Relaxed crystal structures

Zr2ON2 (C2/m), relaxed in HSE06:
{"group": "C2/m", "cell": {"a": 13.61, "b": 3.284, "c": 8.206, "beta": 100.38}, "sites": [["Zr", "4i", 0.1299, 0, 0.4751], ["Zr", "4i", 0.1946, 0, 0.131], ["Zr", "4i", 0.4688, 0, 0.1926], ["O", "2a", 0, 0, 0], ["O", "4i", 0.2902, 0, 0.3813], ["N", "4i", 0.0349, 0, 0.6567], ["N", "4i", 0.3275, 0, 0.0339], ["N", "4i", 0.3739, 0, 0.7128]]}
